Relaxed structures from a DFT study of Ni(CO)3 adsorbed on Ni/Si-terminated NiSi(111)

They can include metastable forms and reference structures, such as a clean host or a free molecule. Learned potentials proposed many of the starting structures, and made any amorphous part.

A slab (C3Ni43O3Si48), relaxed in rev-vdW-DF2 with the first 51 atoms held:
97
Lattice="12.2077 0 0 -3.6401 9.4845 0 0 0 25" pbc="T T F"
Si 10.925 0.632 6
Si 5.643 3.794 6
Si 0.36 6.955 6
Ni 10.224 2.833 6.214
Ni 4.942 5.995 6.214
Ni -0.341 9.156 6.214
Si 5.426 0.475 6.349
Si 0.144 3.637 6.349
Si 7.069 6.798 6.349
Si 1.746 1.488 6.425
Si 8.671 4.65 6.425
Si 3.389 7.811 6.425
Ni 3.874 2.291 6.56
Ni -1.409 5.453 6.56
Ni 5.516 8.614 6.56
Si 8.455 1.331 6.774
Si 3.172 4.492 6.774
Si -2.11 7.654 6.774
Ni 6.365 2.25 7.511
Ni 1.083 5.412 7.511
Ni 8.008 8.573 7.511
Ni -0.119 1.743 7.78
Ni 6.806 4.905 7.78
Ni 1.523 8.066 7.78
Si 9.998 2.662 8.517
Si 4.716 5.824 8.517
Si -0.567 8.985 8.517
Ni 2.372 1.702 8.731
Ni 9.297 4.863 8.731
Ni 4.015 8.025 8.731
Si 6.102 0.357 8.942
Si 4.499 2.505 8.866
Si 0.82 3.518 8.942
Si -0.783 5.667 8.866
Si 7.745 6.68 8.942
Si 6.142 8.828 8.866
Ni 8.229 1.16 9.077
Ni 2.947 4.321 9.077
Ni -2.336 7.483 9.077
Si 0.603 0.2 9.291
Si 7.528 3.361 9.291
Si 2.246 6.522 9.291
Ni 10.721 1.119 10.028
Ni 5.438 4.28 10.028
Ni 0.156 7.441 10.028
Ni 4.236 0.612 10.296
Ni -1.046 3.773 10.296
Ni 5.879 6.934 10.296
Si 2.147 1.531 11.033
Si 9.072 4.692 11.033
Si 3.789 7.854 11.033
Ni 6.72 0.565 11.241
Ni 1.434 3.705 11.24
Ni 8.366 6.896 11.228
Si 8.856 1.358 11.394
Si 3.575 4.511 11.425
Si -1.707 7.669 11.379
Si 5.164 2.371 11.49
Si -0.104 5.537 11.46
Si 6.815 8.693 11.457
Ni 0.388 0.02 11.576
Ni 7.307 3.172 11.585
Ni 2.028 6.329 11.578
Si 6.611 5.39 11.787
Si 1.347 8.545 11.784
Si -0.339 2.224 11.871
Ni 4.504 6.316 12.537
Ni -0.767 9.44 12.487
Ni 9.77 3.143 12.586
Ni -2.003 5.806 12.801
Ni 4.938 8.918 12.842
Ni 3.271 2.604 12.869
Si 6.535 0.279 13.64
Si 1.262 3.541 13.606
Si 8.197 6.605 13.621
Ni 5.72 2.514 13.709
Ni 0.45 5.718 13.709
Ni 7.384 8.836 13.675
Si 0.971 0 13.921
Si 9.425 1.217 13.945
Si 2.597 6.379 13.943
Si 7.842 3.217 13.961
Si 4.24 4.435 14.008
Ni 6.44 5.035 13.98
Si -1.065 7.57 13.986
Ni 1.135 8.207 13.979
Ni -0.587 1.921 14.235
Si -1.143 4.224 14.208
Si 4.147 0.938 14.257
Si 5.843 7.238 14.256
Ni 2.007 1.84 15.128
C 11.363 1.932 16.009
C 2.143 0.492 16.282
C 2.108 3.244 16.274
O 11.174 1.908 17.146
O 2.123 4.031 17.11
O -1.441 9.245 17.171

A slab (C3Ni43O3Si48), relaxed in rev-vdW-DF2 with the first 51 atoms held:
97
Lattice="12.2077 0 0 -3.6401 9.4845 0 0 0 25" pbc="T T F"
Si 10.925 0.632 6
Si 5.643 3.794 6
Si 0.36 6.955 6
Ni 10.224 2.833 6.214
Ni 4.942 5.995 6.214
Ni -0.341 9.156 6.214
Si 5.426 0.475 6.349
Si 0.144 3.637 6.349
Si 7.069 6.798 6.349
Si 1.746 1.488 6.425
Si 8.671 4.65 6.425
Si 3.389 7.811 6.425
Ni 3.874 2.291 6.56
Ni -1.409 5.453 6.56
Ni 5.516 8.614 6.56
Si 8.455 1.331 6.774
Si 3.172 4.492 6.774
Si -2.11 7.654 6.774
Ni 6.365 2.25 7.511
Ni 1.083 5.412 7.511
Ni 8.008 8.573 7.511
Ni -0.119 1.743 7.78
Ni 6.806 4.905 7.78
Ni 1.523 8.066 7.78
Si 9.998 2.662 8.517
Si 4.716 5.824 8.517
Si -0.567 8.985 8.517
Ni 2.372 1.702 8.731
Ni 9.297 4.863 8.731
Ni 4.015 8.025 8.731
Si 6.102 0.357 8.942
Si 4.499 2.505 8.866
Si 0.82 3.518 8.942
Si -0.783 5.667 8.866
Si 7.745 6.68 8.942
Si 6.142 8.828 8.866
Ni 8.229 1.16 9.077
Ni 2.947 4.321 9.077
Ni -2.336 7.483 9.077
Si 0.603 0.2 9.291
Si 7.528 3.361 9.291
Si 2.246 6.522 9.291
Ni 10.721 1.119 10.028
Ni 5.438 4.28 10.028
Ni 0.156 7.441 10.028
Ni 4.236 0.612 10.296
Ni -1.046 3.773 10.296
Ni 5.879 6.934 10.296
Si 2.147 1.531 11.033
Si 9.072 4.692 11.033
Si 3.789 7.854 11.033
Ni 8.378 6.878 11.217
Ni 6.691 0.559 11.309
Ni 1.41 3.733 11.319
Si 8.854 1.315 11.421
Si 5.188 2.399 11.383
Si 3.567 4.527 11.405
Si -1.691 7.666 11.435
Si -0.107 5.543 11.51
Si 6.818 8.679 11.501
Ni 7.333 3.17 11.565
Ni 2.033 6.326 11.559
Ni -3.258 9.476 11.562
Si -0.324 2.195 11.785
Si 6.626 5.391 11.787
Si 1.29 8.531 11.811
Ni 9.786 3.119 12.51
Ni 4.453 6.281 12.607
Ni -0.824 9.473 12.591
Ni 3.331 2.613 12.679
Ni -1.979 5.756 12.884
Ni 4.917 8.904 12.871
Ni 5.811 2.447 13.561
Si 8.199 6.593 13.62
Si 6.51 0.225 13.691
Ni 7.359 8.841 13.726
Si 1.208 3.357 13.764
Ni 0.498 5.642 13.759
Si 0.914 0.089 13.944
Si 7.897 3.192 13.926
Si 2.564 6.675 13.871
Si 9.476 1.224 14.04
Ni -0.542 1.855 13.987
Ni 6.439 4.989 13.973
Si -1.122 7.565 14.046
Ni 1.02 8.316 14.03
Si 4.303 4.263 14.061
Si -1.159 4.053 14.244
Si 5.873 7.207 14.247
Si 4.078 1.08 14.264
C 2.834 3.126 14.668
O 3.202 1.999 15.445
Ni 2.43 5.043 15.526
C 1.005 4.865 16.637
C 3.635 5.795 16.604
O 4.314 6.291 17.389
O 0.199 4.851 17.456

A slab (C3Ni43O3Si48), relaxed in rev-vdW-DF2 with the first 51 atoms held:
97
Lattice="12.2077 0 0 -3.6401 9.4845 0 0 0 25" pbc="T T F"
Si 10.925 0.632 6
Si 5.643 3.794 6
Si 0.36 6.955 6
Ni 10.224 2.833 6.214
Ni 4.942 5.995 6.214
Ni -0.341 9.156 6.214
Si 5.426 0.475 6.349
Si 0.144 3.637 6.349
Si 7.069 6.798 6.349
Si 1.746 1.488 6.425
Si 8.671 4.65 6.425
Si 3.389 7.811 6.425
Ni 3.874 2.291 6.56
Ni -1.409 5.453 6.56
Ni 5.516 8.614 6.56
Si 8.455 1.331 6.774
Si 3.172 4.492 6.774
Si -2.11 7.654 6.774
Ni 6.365 2.25 7.511
Ni 1.083 5.412 7.511
Ni 8.008 8.573 7.511
Ni -0.119 1.743 7.78
Ni 6.806 4.905 7.78
Ni 1.523 8.066 7.78
Si 9.998 2.662 8.517
Si 4.716 5.824 8.517
Si -0.567 8.985 8.517
Ni 2.372 1.702 8.731
Ni 9.297 4.863 8.731
Ni 4.015 8.025 8.731
Si 6.102 0.357 8.942
Si 4.499 2.505 8.866
Si 0.82 3.518 8.942
Si -0.783 5.667 8.866
Si 7.745 6.68 8.942
Si 6.142 8.828 8.866
Ni 8.229 1.16 9.077
Ni 2.947 4.321 9.077
Ni -2.336 7.483 9.077
Si 0.603 0.2 9.291
Si 7.528 3.361 9.291
Si 2.246 6.522 9.291
Ni 10.721 1.119 10.028
Ni 5.438 4.28 10.028
Ni 0.156 7.441 10.028
Ni 4.236 0.612 10.296
Ni -1.046 3.773 10.296
Ni 5.879 6.934 10.296
Si 2.147 1.531 11.033
Si 9.072 4.692 11.033
Si 3.789 7.854 11.033
Ni 6.724 0.542 11.227
Ni 8.368 6.881 11.214
Ni 1.433 3.722 11.258
Si 8.859 1.33 11.412
Si 3.575 4.5 11.417
Si -1.7 7.639 11.418
Si 5.186 2.368 11.458
Si 6.808 8.685 11.496
Ni 0.381 0.001 11.574
Ni 7.311 3.163 11.572
Si -0.107 5.51 11.576
Ni 2.009 6.308 11.577
Si -0.33 2.213 11.787
Si 6.628 5.39 11.79
Si 1.311 8.546 11.78
Ni 9.76 3.131 12.509
Ni -0.81 9.457 12.521
Ni 4.487 6.295 12.554
Ni 3.296 2.592 12.785
Ni -1.971 5.766 12.922
Ni 4.92 8.947 12.875
Si 6.531 0.317 13.628
Si 8.19 6.617 13.623
Ni 5.716 2.547 13.7
Si 1.304 3.401 13.667
Ni 7.348 8.858 13.725
Si 2.634 6.692 13.811
Si 0.914 0.047 13.948
Si 7.857 3.208 13.942
Ni -0.487 1.868 13.998
Si 4.208 4.368 14.039
Ni 6.419 5.027 13.978
Ni 0.467 5.719 14.031
Si -1.121 7.627 14.016
Ni 1.071 8.298 13.982
Si 9.494 1.264 14.054
Si 4.156 0.986 14.219
Si -1.169 4.012 14.23
Si 5.846 7.228 14.262
Ni 2.363 4.962 15.525
C 0.486 5.644 15.918
C 2.316 3.368 16.379
C 3.217 6.137 16.602
O -0.083 5.845 16.916
O 2.426 2.395 16.979
O 3.796 6.819 17.319

A slab (C3Ni43O3Si48), relaxed in rev-vdW-DF2 with the first 51 atoms held:
97
Lattice="12.2077 0 0 -3.6401 9.4845 0 0 0 25" pbc="T T F"
Si 10.925 0.632 6
Si 5.643 3.794 6
Si 0.36 6.955 6
Ni 10.224 2.833 6.214
Ni 4.942 5.995 6.214
Ni -0.341 9.156 6.214
Si 5.426 0.475 6.349
Si 0.144 3.637 6.349
Si 7.069 6.798 6.349
Si 1.746 1.488 6.425
Si 8.671 4.65 6.425
Si 3.389 7.811 6.425
Ni 3.874 2.291 6.56
Ni -1.409 5.453 6.56
Ni 5.516 8.614 6.56
Si 8.455 1.331 6.774
Si 3.172 4.492 6.774
Si -2.11 7.654 6.774
Ni 6.365 2.25 7.511
Ni 1.083 5.412 7.511
Ni 8.008 8.573 7.511
Ni -0.119 1.743 7.78
Ni 6.806 4.905 7.78
Ni 1.523 8.066 7.78
Si 9.998 2.662 8.517
Si 4.716 5.824 8.517
Si -0.567 8.985 8.517
Ni 2.372 1.702 8.731
Ni 9.297 4.863 8.731
Ni 4.015 8.025 8.731
Si 6.102 0.357 8.942
Si 4.499 2.505 8.866
Si 0.82 3.518 8.942
Si -0.783 5.667 8.866
Si 7.745 6.68 8.942
Si 6.142 8.828 8.866
Ni 8.229 1.16 9.077
Ni 2.947 4.321 9.077
Ni -2.336 7.483 9.077
Si 0.603 0.2 9.291
Si 7.528 3.361 9.291
Si 2.246 6.522 9.291
Ni 10.721 1.119 10.028
Ni 5.438 4.28 10.028
Ni 0.156 7.441 10.028
Ni 4.236 0.612 10.296
Ni -1.046 3.773 10.296
Ni 5.879 6.934 10.296
Si 2.147 1.531 11.033
Si 9.072 4.692 11.033
Si 3.789 7.854 11.033
Ni 6.731 0.556 11.22
Ni 1.433 3.715 11.225
Ni 8.34 6.888 11.291
Si 8.865 1.37 11.388
Si 3.568 4.492 11.393
Si -1.707 7.661 11.416
Si 5.163 2.363 11.47
Ni 7.3 3.15 11.546
Si -0.113 5.53 11.495
Si 6.805 8.714 11.452
Ni 0.384 0.004 11.59
Ni 2.028 6.329 11.589
Si -0.319 2.226 11.799
Si 1.331 8.547 11.789
Si 6.604 5.373 11.876
Ni 9.775 3.141 12.53
Ni -0.774 9.466 12.516
Ni 4.457 6.269 12.56
Ni 4.904 9.015 12.815
Ni 3.276 2.602 12.851
Ni -1.996 5.769 12.865
Si 6.536 0.313 13.629
Si 1.262 3.468 13.625
Ni 5.712 2.522 13.691
Ni 0.414 5.692 13.729
Si 8.234 6.567 13.688
Ni 7.402 8.827 13.68
Si 0.981 0.059 13.938
Si 7.85 3.19 13.878
Si 9.522 1.262 14.035
Ni -0.48 1.86 13.996
Si 4.139 4.385 13.984
Si 2.535 6.359 13.982
Si 5.753 7.352 14.027
Si -1.062 7.591 14.023
Ni 1.148 8.2 13.981
Ni 6.353 5.029 14.23
Si 4.174 0.91 14.256
Si -1.099 4.064 14.261
Ni 7.082 6.882 15.8
C 6.345 4.951 16.087
C 8.691 6.705 16.592
C 5.977 7.886 16.797
O 6.186 4.383 17.091
O -2.493 6.622 17.104
O 5.312 8.579 17.428

A slab (C3Ni43O3Si48), relaxed in rev-vdW-DF2 with the first 51 atoms held:
97
Lattice="12.2077 0 0 -3.6401 9.4845 0 0 0 25" pbc="T T F"
Si 10.925 0.632 6
Si 5.643 3.794 6
Si 0.36 6.955 6
Ni 10.224 2.833 6.214
Ni 4.942 5.995 6.214
Ni -0.341 9.156 6.214
Si 5.426 0.475 6.349
Si 0.144 3.637 6.349
Si 7.069 6.798 6.349
Si 1.746 1.488 6.425
Si 8.671 4.65 6.425
Si 3.389 7.811 6.425
Ni 3.874 2.291 6.56
Ni -1.409 5.453 6.56
Ni 5.516 8.614 6.56
Si 8.455 1.331 6.774
Si 3.172 4.492 6.774
Si -2.11 7.654 6.774
Ni 6.365 2.25 7.511
Ni 1.083 5.412 7.511
Ni 8.008 8.573 7.511
Ni -0.119 1.743 7.78
Ni 6.806 4.905 7.78
Ni 1.523 8.066 7.78
Si 9.998 2.662 8.517
Si 4.716 5.824 8.517
Si -0.567 8.985 8.517
Ni 2.372 1.702 8.731
Ni 9.297 4.863 8.731
Ni 4.015 8.025 8.731
Si 6.102 0.357 8.942
Si 4.499 2.505 8.866
Si 0.82 3.518 8.942
Si -0.783 5.667 8.866
Si 7.745 6.68 8.942
Si 6.142 8.828 8.866
Ni 8.229 1.16 9.077
Ni 2.947 4.321 9.077
Ni -2.336 7.483 9.077
Si 0.603 0.2 9.291
Si 7.528 3.361 9.291
Si 2.246 6.522 9.291
Ni 10.721 1.119 10.028
Ni 5.438 4.28 10.028
Ni 0.156 7.441 10.028
Ni 4.236 0.612 10.296
Ni -1.046 3.773 10.296
Ni 5.879 6.934 10.296
Si 2.147 1.531 11.033
Si 9.072 4.692 11.033
Si 3.789 7.854 11.033
Ni 8.38 6.878 11.215
Ni 6.688 0.558 11.294
Ni 1.41 3.734 11.319
Si 8.847 1.307 11.414
Si 5.186 2.4 11.383
Si 3.562 4.542 11.393
Si -1.688 7.665 11.439
Si 6.812 8.674 11.507
Ni 7.331 3.169 11.564
Si -0.112 5.535 11.553
Ni 2.016 6.331 11.603
Ni -3.261 9.476 11.559
Si -0.331 2.193 11.78
Si 6.629 5.392 11.788
Si 1.287 8.538 11.809
Ni 9.782 3.11 12.483
Ni 2.818 0.003 12.585
Ni 4.476 6.29 12.585
Ni 3.327 2.622 12.681
Ni -1.971 5.755 12.915
Ni 4.908 8.905 12.877
Ni 5.806 2.477 13.567
Si 8.191 6.611 13.617
Si 6.505 0.255 13.678
Si 1.189 3.333 13.723
Ni 7.344 8.848 13.733
Si 0.902 0.087 13.944
Si 7.907 3.201 13.933
Si 2.651 6.779 13.883
Si 9.463 1.233 14.044
Ni -0.55 1.859 13.988
Si 4.309 4.297 14.007
Ni 6.45 5.003 13.978
Ni 0.49 5.657 13.957
Si -1.144 7.608 14.033
Ni 1.019 8.343 14.025
Si 4.084 1.1 14.269
Si -1.254 4.016 14.274
Si 5.858 7.212 14.291
C 2.817 3.137 14.641
O 3.218 2.051 15.444
Ni 2.384 5.001 15.41
C 0.661 5.603 15.917
O 0.037 5.85 16.873
C 3.258 5.202 16.951
O 3.851 5.348 17.922

A slab (C3Ni43O3Si48), relaxed in rev-vdW-DF2 with the first 51 atoms held:
97
Lattice="12.2077 0 0 -3.6401 9.4845 0 0 0 25" pbc="T T F"
Si 10.925 0.632 6
Si 5.643 3.794 6
Si 0.36 6.955 6
Ni 10.224 2.833 6.214
Ni 4.942 5.995 6.214
Ni -0.341 9.156 6.214
Si 5.426 0.475 6.349
Si 0.144 3.637 6.349
Si 7.069 6.798 6.349
Si 1.746 1.488 6.425
Si 8.671 4.65 6.425
Si 3.389 7.811 6.425
Ni 3.874 2.291 6.56
Ni -1.409 5.453 6.56
Ni 5.516 8.614 6.56
Si 8.455 1.331 6.774
Si 3.172 4.492 6.774
Si -2.11 7.654 6.774
Ni 6.365 2.25 7.511
Ni 1.083 5.412 7.511
Ni 8.008 8.573 7.511
Ni -0.119 1.743 7.78
Ni 6.806 4.905 7.78
Ni 1.523 8.066 7.78
Si 9.998 2.662 8.517
Si 4.716 5.824 8.517
Si -0.567 8.985 8.517
Ni 2.372 1.702 8.731
Ni 9.297 4.863 8.731
Ni 4.015 8.025 8.731
Si 6.102 0.357 8.942
Si 4.499 2.505 8.866
Si 0.82 3.518 8.942
Si -0.783 5.667 8.866
Si 7.745 6.68 8.942
Si 6.142 8.828 8.866
Ni 8.229 1.16 9.077
Ni 2.947 4.321 9.077
Ni -2.336 7.483 9.077
Si 0.603 0.2 9.291
Si 7.528 3.361 9.291
Si 2.246 6.522 9.291
Ni 10.721 1.119 10.028
Ni 5.438 4.28 10.028
Ni 0.156 7.441 10.028
Ni 4.236 0.612 10.296
Ni -1.046 3.773 10.296
Ni 5.879 6.934 10.296
Si 2.147 1.531 11.033
Si 9.072 4.692 11.033
Si 3.789 7.854 11.033
Ni 1.448 3.709 11.221
Ni 8.361 6.897 11.23
Ni 6.715 0.567 11.256
Si 8.857 1.349 11.406
Si 3.584 4.51 11.425
Si -1.712 7.669 11.39
Si 5.158 2.378 11.484
Si -0.107 5.534 11.456
Si 6.819 8.699 11.462
Ni 0.393 0.03 11.591
Ni 7.298 3.169 11.585
Ni 2.03 6.319 11.572
Si 6.612 5.389 11.788
Si 1.351 8.537 11.769
Si -0.33 2.235 11.852
Ni 4.502 6.315 12.542
Ni -0.765 9.433 12.499
Ni 9.765 3.14 12.567
Ni -2.005 5.788 12.805
Ni 3.264 2.602 12.87
Ni 4.948 8.928 12.853
Si 1.273 3.586 13.574
Si 8.207 6.599 13.626
Si 6.548 0.268 13.658
Ni 5.701 2.499 13.717
Ni 0.431 5.723 13.704
Ni 7.412 8.832 13.673
Si 1.01 0.017 13.946
Si 7.83 3.191 13.949
Si 2.588 6.349 13.942
Si 9.446 1.226 14.003
Si 4.24 4.418 14.007
Ni 6.439 5.028 13.979
Si -1.065 7.548 13.992
Ni 1.144 8.177 13.954
Si 4.136 0.908 14.239
Ni -0.601 1.924 14.186
Si -1.144 4.182 14.206
Si 5.86 7.24 14.236
Ni 1.72 1.93 15.18
C 3.092 0.786 15.957
C -0.205 1.659 15.975
C 2.041 3.253 16.369
O 3.289 0.375 17.044
O -0.463 1.405 17.083
O 2.205 4.058 17.168
